Computed properties of Zr6SnGeSi2 (Amm2)

Zr6SnGeSi2 was built from Zr3GeSi (Cmmm; itself a constructed crystal) by replacing 50% of the Ge by Sn in an ordered pattern.

VASP relaxed the cell in r2SCAN, with PBE PAW potentials (Si, Ge_d, Zr_sv, Sn_d), a 500 eV cutoff, Gaussian smearing of 0.1 eV. A copy was also relaxed with PBEsol (VASP), the machine-learned potential MACE-MPA-0 and N12 (VASP).

Computing times, on virtual CPUs of a shared Intel Xeon server
Method | k-points | One run
r2SCAN (VASP) | 5×5×9 | not given
r2SCAN (GPAW) | 5×5×9 | 3.9 min on 8 CPUs
PBEsol (VASP) | 5×5×9 | not given
N12 (VASP) | 5×5×9 | not given
TPSS (VASP) | 5×5×9 | not given
MACE-MPA-0 | n/a | under 1 s on 1 CPU
One run is the wall time to compute the 10-atom cell from scratch, at fixed geometry with those k-points, plus any analysis of its bands, orbitals and charges, which differs between methods.

N12 is a nonseparable gradient functional of the Minnesota family, fitted to molecules and solids. The density of states is a broadened average over interpolated bands, and can be 20% or more from the value at the Fermi level itself.

The crystal is orthorhombic (Amm2). Its primitive cell in extended XYZ format, in Å:
10
Lattice="5.1563 -5.1713 0 5.1563 5.1713 0 0 0 3.7371" pbc="T T T"
Si 3.882 0.018 0
Si 6.43 0.018 0
Sn 5.156 -3.845 0
Ge 5.156 3.802 0
Zr 2.622 2.605 0
Zr 7.691 2.605 0
Zr 1.876 -0.074 1.869
Zr 8.437 -0.074 1.869
Zr 5.156 -1.631 1.869
Zr 5.156 1.748 1.869

Method | Formation energy (eV/atom) | Volume per atom (Å³) | Bulk modulus (GPa) | Density of states within 0.4 eV of E_F (states/eV per atom)
r2SCAN | −0.819 | 19.93 | n/a | 0.70
PBEsol | −0.839 | 19.37 | n/a | 0.72
MACE-MPA-0 | −0.756 | 19.90 | 118 | n/a
N12 | −0.962 | 19.30 | n/a | 0.73

It has no band gap in r2SCAN, and the states at the Fermi level are mainly Zr d.

At 0 K, MACE-MPA-0 finds no imaginary vibration in a supercell of 20 atoms. Its r2SCAN energy of mixing from Zr3GeSi and Zr3SnSi in the Cmmm structure is +6 meV/atom.